Relaxed crystal structures

Sc14TiS18 (C2/m), relaxed in r2SCAN:
{"group": "C2/m", "cell": {"a": 19.046, "b": 10.962, "c": 6.344, "beta": 109.49}, "sites": [["Ti", "2c", 0, 0, 0.5], ["Sc", "4g", 0, 0.1624, 0], ["Sc", "8j", 0.3337, 0.1668, 0.002], ["Sc", "4i", 0.3333, 0, 0.4997], ["Sc", "4h", 0, 0.6651, 0.5], ["Sc", "8j", 0.3344, 0.6617, 0.4998], ["S", "4i", 0.0825, 0, 0.25], ["S", "4i", 0.4169, 0, 0.2484], ["S", "4i", 0.7492, 0, 0.2447], ["S", "8j", 0.0834, 0.3321, 0.2508], ["S", "8j", 0.4176, 0.3351, 0.2521], ["S", "8j", 0.7505, 0.3324, 0.2528]]}
